Relaxed structures from a DFT study of Ti on W's site at the 1/2⟨111⟩ screw dislocation in W (Im-3m)

They can include metastable forms and reference structures, such as a clean host or a free molecule. Learned potentials proposed many of the starting structures, and made any amorphous part.

The defect in the dipole's cell (TiW692), relaxed in PBEsol with the first 510 atoms held:
693
Lattice="27.0911 -24.573 1.3645 27.0911 24.573 -1.3645 0 0 8.1959" pbc="T T T"
W 27.739 21.22 -1.048
W 14.846 12.286 -0.56
W 38.057 12.286 -0.622
W 18.725 10.058 -0.394
W 34.188 10.056 -0.444
W 18.725 14.513 -0.394
W 34.188 14.516 -0.444
W 18.73 5.598 -0.292
W 22.596 7.825 -0.271
W 30.321 7.82 -0.297
W 26.46 10.053 -0.285
W 22.595 12.285 -0.315
W 30.324 12.285 -0.341
W 26.46 14.517 -0.285
W 22.596 16.746 -0.27
W 30.321 16.75 -0.297
W 30.312 3.35 -0.165
W 26.457 5.587 -0.202
W 26.457 18.983 -0.201
W 30.312 21.222 -0.164
W 18.73 1.13 -0.056
W 9.648 3.382 -0.082
W 22.593 3.359 -0.137
W 26.447 1.117 -0.048
W 26.448 23.455 -0.047
W 9.663 7.834 0.073
W 18.719 -3.354 0.215
W 14.889 -1.138 0.218
W 13.558 5.616 0.33
W 13.552 10.061 0.293
W 4.501 -1.111 0.377
W 36.767 14.515 0.355
W 14.84 -5.6 0.491
W 8.349 1.134 0.536
W 17.436 7.83 0.506
W 32.897 7.823 0.546
W 17.432 12.285 0.46
W 32.9 12.285 0.502
W 32.897 16.749 0.546
W 38.052 -10.062 0.614
W 4.494 3.365 0.618
W 21.306 10.056 0.584
W 29.036 10.053 0.603
W 25.172 12.285 0.616
W 21.306 14.514 0.584
W 29.035 14.518 0.603
W 13.577 1.143 0.677
W 17.444 3.369 0.681
W 21.307 5.595 0.679
W 29.031 5.586 0.688
W 25.172 7.822 0.658
W 25.172 16.748 0.659
W 29.031 18.985 0.689
W 10.966 -7.831 0.756
W 10.956 -3.378 0.835
W 25.167 3.355 0.781
W 25.166 21.217 0.783
W 21.302 1.125 0.865
W 29.02 1.113 0.852
W 8.365 5.604 0.854
W 7.092 -5.594 1.009
W 29.011 -3.359 1.044
W 17.446 -1.116 1.026
W 25.157 -1.118 0.955
W 25.147 -18.984 1.107
W 25.147 -5.588 1.108
W 21.292 -3.351 1.072
W 12.257 3.415 1.137
W 12.257 7.837 1.137
W 32.874 -18.973 1.198
W 29.008 -16.746 1.177
W 25.144 -14.517 1.191
W 21.28 -12.286 1.248
W 29.009 -12.286 1.222
W 25.144 -10.054 1.192
W 21.283 -7.821 1.204
W 29.009 -7.825 1.177
W 32.874 -5.599 1.199
W 7.067 -1.116 1.246
W 32.879 -14.514 1.3
W 32.879 -10.059 1.301
W 17.422 -5.593 1.263
W 16.141 10.059 1.327
W 35.477 12.286 1.317
W 16.141 14.512 1.328
W 17.416 -10.056 1.35
W 13.556 -3.378 1.437
W 3.211 1.126 1.408
W 16.149 5.603 1.419
W 35.476 16.746 1.351
W 13.547 -12.287 1.528
W 36.758 -12.287 1.467
W 13.547 -7.831 1.515
W 20.017 7.828 1.501
W 23.884 10.054 1.53
W 31.611 10.053 1.461
W 20.015 12.285 1.454
W 27.748 12.285 1.518
W 23.884 14.516 1.531
W 31.611 14.518 1.461
W 10.935 1.141 1.594
W 7.069 3.37 1.591
W 23.882 5.591 1.617
W 31.605 5.588 1.551
W 27.747 7.82 1.56
W 27.747 16.75 1.561
W 23.882 18.98 1.618
W 31.605 18.983 1.552
W 40.643 -10.062 1.658
W 16.163 1.133 1.737
W 20.019 3.365 1.655
W 27.739 3.351 1.683
W 27.739 21.22 1.684
W 9.673 -5.6 1.781
W 23.876 1.121 1.778
W 27.728 -23.452 1.859
W 20.012 -1.111 1.896
W 27.729 -1.121 1.861
W 10.956 5.617 1.943
W 27.721 -18.98 2.021
W 27.722 -5.591 2.021
W 23.865 -3.352 1.955
W 31.585 -3.365 1.984
W 23.857 -16.751 2.078
W 31.587 -16.744 2.137
W 27.72 -14.516 2.108
W 23.856 -12.286 2.12
W 27.72 -10.055 2.108
W 23.857 -7.821 2.079
W 31.587 -7.828 2.138
W 19.999 -5.588 2.088
W 5.793 -3.355 2.058
W 16.145 -3.365 2.138
W 9.624 -1.138 2.056
W 38.057 12.286 2.11
W 31.589 -12.286 2.185
W 19.993 -10.054 2.177
W 1.929 -1.114 2.218
W 14.85 7.834 2.201
W 14.846 12.286 2.172
W 35.463 -14.513 2.311
W 16.127 -12.286 2.321
W 35.463 -10.06 2.311
W 16.128 -7.826 2.288
W 5.783 1.13 2.329
W 18.725 10.058 2.338
W 34.188 10.056 2.288
W 18.725 14.513 2.338
W 34.188 14.516 2.288
W 14.865 3.382 2.354
W 18.73 5.598 2.44
W 30.321 7.82 2.435
W 26.46 10.053 2.447
W 22.595 12.285 2.417
W 30.324 12.285 2.391
W 26.46 14.517 2.447
W 30.321 16.75 2.435
W 39.348 -12.287 2.501
W 12.256 -10.059 2.502
W 12.257 -5.603 2.502
W 12.258 -1.144 2.499
W 26.457 5.587 2.53
W 22.596 7.825 2.461
W 22.596 16.746 2.462
W 26.457 18.983 2.531
W 9.648 3.382 2.65
W 22.593 3.359 2.595
W 30.312 3.35 2.567
W 30.312 21.222 2.568
W 18.73 1.13 2.676
W 26.447 1.117 2.684
W 26.448 23.455 2.685
W 22.584 -1.114 2.787
W 30.302 -1.126 2.774
W 9.663 7.834 2.805
W 26.437 -21.217 2.856
W 8.368 -3.366 2.867
W 18.719 -3.354 2.947
W 26.438 -3.355 2.857
W 30.297 -18.976 2.959
W 26.432 -16.749 2.979
W 22.568 -14.518 3.035
W 26.432 -12.285 3.023
W 22.568 -10.053 3.035
W 26.432 -7.823 2.98
W 22.573 -5.587 2.95
W 30.297 -5.596 2.959
W 14.889 -1.138 2.95
W 13.552 10.061 3.025
W 34.168 -16.743 3.132
W 30.298 -14.515 3.054
W 18.704 -12.286 3.137
W 30.298 -10.057 3.055
W 18.707 -7.823 3.093
W 34.168 -7.831 3.133
W 4.501 -1.111 3.109
W 13.558 5.616 3.062
W 36.767 14.515 3.087
W 34.172 -12.286 3.178
W 14.84 -5.6 3.223
W 17.436 7.83 3.238
W 17.432 12.285 3.192
W 32.9 12.285 3.234
W 38.052 -14.512 3.345
W 14.837 -10.058 3.283
W 38.052 -10.062 3.346
W 8.349 1.134 3.268
W 32.897 7.823 3.278
W 21.306 10.056 3.316
W 29.036 10.053 3.335
W 25.172 12.285 3.348
W 21.306 14.514 3.316
W 29.035 14.518 3.335
W 32.897 16.749 3.278
W 13.577 1.143 3.409
W 4.494 3.365 3.35
W 17.444 3.369 3.413
W 21.307 5.595 3.411
W 29.031 5.586 3.42
W 25.172 7.822 3.39
W 25.172 16.748 3.391
W 29.031 18.985 3.421
W 10.966 -7.831 3.488
W 25.167 3.355 3.513
W 25.166 21.217 3.515
W 10.956 -3.378 3.567
W 21.302 1.125 3.597
W 29.02 1.113 3.584
W 8.365 5.604 3.586
W 7.092 -5.594 3.741
W 25.157 -1.118 3.687
W 29.011 -21.213 3.774
W 25.147 -18.984 3.839
W 25.147 -5.588 3.84
W 21.292 -3.351 3.804
W 29.011 -3.359 3.776
W 17.446 -1.116 3.758
W 32.874 -18.973 3.93
W 29.008 -16.746 3.909
W 25.144 -14.517 3.923
W 25.144 -10.054 3.924
W 21.283 -7.821 3.936
W 29.009 -7.825 3.909
W 32.874 -5.599 3.931
W 12.257 3.415 3.869
W 12.257 7.837 3.869
W 32.879 -14.514 4.032
W 21.28 -12.286 3.98
W 29.009 -12.286 3.954
W 32.879 -10.059 4.033
W 17.422 -5.593 3.995
W 7.067 -1.116 3.978
W 35.477 12.286 4.049
W 17.416 -10.056 4.082
W 3.211 1.126 4.14
W 16.141 10.059 4.059
W 16.141 14.512 4.06
W 35.476 16.746 4.083
W 36.758 -12.287 4.199
W 13.547 -7.831 4.247
W 13.556 -3.378 4.169
W 16.149 5.603 4.151
W 20.017 7.828 4.233
W 31.611 10.053 4.193
W 20.015 12.285 4.186
W 31.611 14.518 4.193
W 13.547 -12.287 4.26
W 10.935 1.141 4.326
W 7.069 3.37 4.323
W 23.882 5.591 4.349
W 31.605 5.588 4.283
W 27.747 7.82 4.292
W 23.884 10.054 4.262
W 27.748 12.285 4.25
W 23.884 14.516 4.263
W 27.747 16.75 4.293
W 31.605 18.983 4.283
W 40.643 -10.062 4.39
W 20.019 3.365 4.387
W 27.739 3.351 4.415
W 23.882 18.98 4.35
W 27.739 21.22 4.416
W 9.673 -5.6 4.513
W 16.163 1.133 4.469
W 23.876 1.121 4.51
W 27.728 -23.452 4.591
W 20.012 -1.111 4.628
W 27.729 -1.121 4.593
W 23.865 -3.352 4.687
W 31.585 -3.365 4.716
W 10.956 5.617 4.675
W 27.721 -18.98 4.753
W 23.857 -16.751 4.81
W 27.72 -14.516 4.84
W 27.72 -10.055 4.84
W 23.857 -7.821 4.811
W 19.999 -5.588 4.82
W 27.722 -5.591 4.753
W 5.793 -3.355 4.79
W 9.624 -1.138 4.788
W 38.057 12.286 4.842
W 31.587 -16.744 4.869
W 23.856 -12.286 4.852
W 31.589 -12.286 4.917
W 19.993 -10.054 4.909
W 31.587 -7.828 4.87
W 16.145 -3.365 4.87
W 14.85 7.834 4.933
W 14.846 12.286 4.904
W 35.463 -14.513 5.043
W 35.463 -10.06 5.043
W 16.128 -7.827 5.02
W 1.929 -1.114 4.95
W 34.188 10.056 5.02
W 34.188 14.516 5.02
W 16.127 -12.286 5.053
W 5.783 1.13 5.061
W 14.865 3.382 5.086
W 18.725 10.058 5.07
W 22.595 12.285 5.149
W 30.324 12.285 5.123
W 18.725 14.513 5.07
W 39.348 -12.287 5.233
W 12.256 -10.059 5.234
W 12.257 -5.603 5.234
W 12.258 -1.144 5.231
W 18.73 5.598 5.172
W 22.596 7.825 5.193
W 30.321 7.82 5.167
W 26.46 10.053 5.179
W 26.46 14.517 5.179
W 22.596 16.746 5.194
W 30.321 16.75 5.167
W 22.593 3.359 5.327
W 30.312 3.35 5.299
W 26.457 5.587 5.262
W 26.457 18.983 5.263
W 30.312 21.222 5.3
W 18.73 1.13 5.408
W 26.447 1.117 5.416
W 9.648 3.382 5.382
W 26.448 23.455 5.417
W 22.584 -1.114 5.519
W 30.302 -1.126 5.506
W 9.663 7.834 5.537
W 26.437 -21.217 5.588
W 8.368 -3.366 5.599
W 26.438 -3.355 5.589
W 30.297 -18.976 5.691
W 26.432 -16.749 5.711
W 26.432 -7.823 5.712
W 22.573 -5.587 5.682
W 30.297 -5.596 5.691
W 18.719 -3.354 5.679
W 14.889 -1.138 5.682
W 22.568 -14.518 5.767
W 30.298 -14.515 5.786
W 26.432 -12.285 5.755
W 22.568 -10.053 5.767
W 30.298 -10.057 5.786
W 18.707 -7.823 5.825
W 4.501 -1.111 5.841
W 13.558 5.616 5.794
W 13.552 10.061 5.757
W 36.767 14.515 5.819
W 34.168 -16.743 5.864
W 18.704 -12.286 5.869
W 34.172 -12.286 5.91
W 34.168 -7.831 5.865
W 17.432 12.285 5.924
W 14.837 -10.058 6.015
W 14.84 -5.6 5.955
W 8.349 1.134 6
W 17.436 7.83 5.97
W 32.897 7.823 6.01
W 21.306 10.056 6.048
W 32.9 12.285 5.966
W 21.306 14.514 6.048
W 32.897 16.749 6.01
W 38.052 -14.512 6.077
W 38.052 -10.062 6.078
W 13.577 1.143 6.141
W 4.494 3.365 6.082
W 17.444 3.369 6.145
W 21.307 5.595 6.143
W 25.172 7.822 6.122
W 29.036 10.053 6.067
W 25.172 12.285 6.08
W 29.035 14.518 6.067
W 25.172 16.748 6.123
W 10.966 -7.831 6.22
W 25.167 3.355 6.245
W 29.031 5.586 6.152
W 29.031 18.985 6.153
W 25.166 21.217 6.247
W 10.956 -3.378 6.299
W 21.302 1.125 6.329
W 29.02 1.113 6.316
W 8.365 5.604 6.318
W 25.157 -1.118 6.419
W 29.011 -21.213 6.506
W 7.092 -5.594 6.473
W 21.292 -3.351 6.536
W 29.011 -3.359 6.508
W 17.446 -1.116 6.49
W 25.147 -18.984 6.571
W 29.008 -16.746 6.641
W 29.009 -7.825 6.641
W 25.147 -5.588 6.572
W 12.257 3.415 6.601
W 12.257 7.837 6.601
W 32.874 -18.973 6.662
W 25.144 -14.517 6.655
W 21.28 -12.286 6.712
W 29.009 -12.286 6.686
W 25.144 -10.054 6.655
W 21.283 -7.821 6.668
W 17.422 -5.593 6.727
W 32.874 -5.599 6.663
W 7.067 -1.116 6.71
W 32.879 -14.514 6.764
W 17.416 -10.056 6.814
W 32.879 -10.059 6.765
W 16.141 10.059 6.791
W 35.477 12.286 6.781
W 16.141 14.512 6.792
W 35.476 16.746 6.815
W 36.758 -12.287 6.931
W 13.556 -3.378 6.901
W 3.211 1.126 6.872
W 16.149 5.603 6.883
W 31.611 10.053 6.925
W 20.015 12.285 6.918
W 31.611 14.518 6.926
W 13.547 -12.287 6.992
W 13.547 -7.831 6.979
W 31.605 5.588 7.015
W 20.017 7.828 6.965
W 27.747 7.82 7.024
W 23.884 10.054 6.994
W 27.748 12.285 6.982
W 23.884 14.516 6.995
W 27.747 16.75 7.025
W 31.605 18.983 7.016
W 40.643 -10.062 7.122
W 10.935 1.141 7.058
W 7.069 3.37 7.055
W 20.019 3.365 7.119
W 27.739 3.351 7.147
W 23.882 5.591 7.081
W 23.882 18.98 7.082
W 9.673 -5.6 7.245
W 16.163 1.133 7.201
W 23.876 1.121 7.242
W 27.728 -23.452 7.323
W 27.729 -1.121 7.325
W 23.865 -3.352 7.419
W 31.585 -3.365 7.448
W 20.012 -1.111 7.36
W 10.956 5.617 7.407
W 27.721 -18.98 7.485
W 23.857 -16.751 7.542
W 23.857 -7.821 7.543
W 27.722 -5.591 7.485
W 5.793 -3.355 7.522
W 9.624 -1.138 7.52
W 31.587 -16.744 7.601
W 27.72 -14.516 7.572
W 23.856 -12.286 7.584
W 31.589 -12.286 7.649
W 19.993 -10.054 7.641
W 27.72 -10.055 7.572
W 31.587 -7.828 7.602
W 19.999 -5.588 7.552
W 16.145 -3.365 7.602
W 1.929 -1.114 7.682
W 14.85 7.834 7.665
W 35.463 -14.513 7.775
W 16.127 -12.286 7.785
W 35.463 -10.06 7.775
W 16.128 -7.827 7.752
W 5.783 1.13 7.793
W 14.865 3.382 7.819
W 39.348 -12.287 7.966
W 12.256 -10.059 7.966
W 12.257 -5.603 7.966
W 12.258 -1.144 7.963
W 30.302 -1.126 8.238
W 26.437 -21.217 8.32
W 8.368 -3.366 8.331
W 26.438 -3.355 8.321
W 22.584 -1.114 8.251
W 30.297 -18.976 8.423
W 26.432 -16.749 8.443
W 26.432 -7.823 8.444
W 22.573 -5.587 8.414
W 30.297 -5.596 8.423
W 22.568 -14.518 8.499
W 30.298 -14.515 8.518
W 26.432 -12.285 8.487
W 22.568 -10.053 8.499
W 30.298 -10.057 8.519
W 34.168 -16.743 8.596
W 18.704 -12.286 8.601
W 34.172 -12.286 8.642
W 18.707 -7.823 8.557
W 34.168 -7.831 8.597
W 14.837 -10.058 8.748
W 38.052 -14.512 8.809
W 29.011 -21.213 9.238
W 44.512 5.594 -0.097
W 40.645 3.384 0.079
W 34.161 -3.37 0.227
W 38.02 -1.138 0.229
W 40.638 7.83 0.152
W 47.11 -3.367 0.288
W 43.249 -1.125 0.36
W 50.966 -1.122 0.411
W 36.766 5.598 0.416
W 36.767 10.058 0.356
W 47.095 1.109 0.525
W 38.047 -5.616 0.575
W 36.717 1.138 0.694
W 32.885 3.353 0.693
W 47.089 5.589 0.724
W 21.308 18.975 0.679
W 41.941 -7.834 0.834
W 43.23 3.362 0.774
W 43.219 7.827 0.926
W 41.959 -3.381 0.99
W 32.874 -1.131 0.964
W 45.822 -5.601 1.073
W 39.363 1.147 1.119
W 39.349 5.603 1.138
W 39.348 10.059 1.138
W 21.282 -16.751 1.204
W 49.684 -3.36 1.229
W 36.741 -3.382 1.283
W 45.82 -1.134 1.307
W 17.416 -14.517 1.351
W 36.754 -7.833 1.437
W 49.674 1.113 1.42
W 35.477 7.826 1.351
W 35.459 3.365 1.503
W 20.018 16.743 1.502
W 41.981 1.143 1.602
W 45.809 3.356 1.584
W 40.648 -5.616 1.692
W 31.593 1.111 1.744
W 44.527 -7.832 1.87
W 35.44 -1.133 1.903
W 41.931 5.603 1.865
W 41.928 10.057 1.92
W 23.864 -21.221 1.954
W 44.536 -3.372 2.046
W 40.669 -1.139 2.045
W 38.057 7.831 2.125
W 19.993 -14.519 2.178
W 35.455 -5.603 2.219
W 48.392 -1.127 2.227
W 38.046 3.377 2.203
W 52.247 1.117 2.32
W 44.538 1.114 2.39
W 48.381 3.349 2.436
W 34.183 5.592 2.378
W 39.348 -7.839 2.501
W 39.347 -3.416 2.497
W 34.158 1.116 2.614
W 44.511 5.593 2.635
W 43.24 -5.604 2.785
W 40.642 3.383 2.81
W 40.637 7.831 2.884
W 22.572 -18.986 2.951
W 34.161 -3.369 2.958
W 47.11 -3.366 3.02
W 38.028 -1.142 2.96
W 18.707 -16.75 3.095
W 43.257 -1.142 3.097
W 50.967 -1.122 3.144
W 36.765 5.599 3.148
W 36.767 10.058 3.088
W 38.046 -5.617 3.307
W 47.103 1.109 3.258
W 36.716 1.137 3.427
W 32.885 3.354 3.425
W 21.307 18.976 3.412
W 43.236 3.368 3.508
W 47.088 5.588 3.457
W 41.941 -7.835 3.566
W 41.955 -3.384 3.718
W 32.874 -1.131 3.696
W 43.219 7.826 3.659
W 45.822 -5.602 3.805
W 21.283 -16.751 3.936
W 39.35 1.142 3.864
W 39.347 5.604 3.871
W 39.348 10.059 3.87
W 36.739 -3.384 4.016
W 49.684 -3.36 3.96
W 45.824 -1.133 4.036
W 17.416 -14.516 4.083
W 35.476 7.826 4.084
W 36.754 -7.834 4.169
W 49.675 1.114 4.152
W 35.46 3.364 4.236
W 20.018 16.742 4.234
W 41.984 1.136 4.299
W 45.811 3.352 4.312
W 40.648 -5.617 4.426
W 31.593 1.111 4.476
W 44.527 -7.831 4.603
W 35.443 -1.133 4.636
W 41.927 5.601 4.594
W 23.865 -21.221 4.687
W 41.929 10.058 4.652
W 44.535 -3.369 4.779
W 40.68 -1.132 4.789
W 19.993 -14.519 4.911
W 38.051 3.38 4.931
W 38.057 7.831 4.856
W 35.455 -5.604 4.951
W 48.393 -1.127 4.961
W 44.531 1.112 5.125
W 52.247 1.117 5.053
W 34.183 5.592 5.109
W 39.348 -7.838 5.233
W 39.349 -3.416 5.229
W 48.382 3.35 5.169
W 34.159 1.115 5.346
W 44.507 5.587 5.368
W 43.24 -5.603 5.517
W 40.653 3.368 5.547
W 40.637 7.831 5.616
W 22.572 -18.986 5.682
W 34.161 -3.37 5.69
W 38.028 -1.152 5.691
W 18.706 -16.75 5.827
W 47.11 -3.366 5.752
W 43.259 -1.139 5.829
W 36.767 10.057 5.82
W 50.966 -1.122 5.875
W 36.765 5.599 5.88
W 38.047 -5.616 6.039
W 47.103 1.11 5.99
W 21.307 18.976 6.143
W 36.725 1.135 6.159
W 32.886 3.353 6.157
W 43.237 3.362 6.236
W 47.087 5.588 6.188
W 41.941 -7.834 6.298
W 32.875 -1.131 6.428
W 43.218 7.825 6.39
W 45.821 -5.6 6.536
W 41.958 -3.382 6.453
W 39.35 1.139 6.589
W 39.347 5.606 6.6
W 39.348 10.059 6.602
W 21.282 -16.752 6.669
W 36.739 -3.383 6.748
W 49.684 -3.36 6.692
W 17.416 -14.517 6.816
W 45.821 -1.132 6.77
W 35.477 7.826 6.816
W 36.754 -7.834 6.901
W 49.672 1.113 6.884
Ti 41.978 1.135 7.048
W 35.462 3.364 6.966
W 45.81 3.353 7.046
W 20.017 16.743 6.965
W 40.649 -5.614 7.158
W 31.593 1.11 7.208
W 44.527 -7.831 7.334
W 41.929 5.6 7.327
W 23.864 -21.221 7.418
W 35.44 -1.134 7.366
W 41.928 10.057 7.384
W 44.537 -3.372 7.513
W 40.666 -1.14 7.516
W 19.993 -14.518 7.642
W 38.058 7.83 7.589
W 35.456 -5.603 7.683
W 48.391 -1.127 7.693
W 38.049 3.379 7.664
W 52.247 1.117 7.784
W 34.183 5.592 7.841
W 44.534 1.118 7.859
W 48.38 3.349 7.901
W 39.348 -7.838 7.965
W 39.35 -3.407 7.96
W 34.16 1.116 8.078
W 43.24 -5.604 8.249
W 22.572 -18.986 8.414
W 18.706 -16.751 8.559
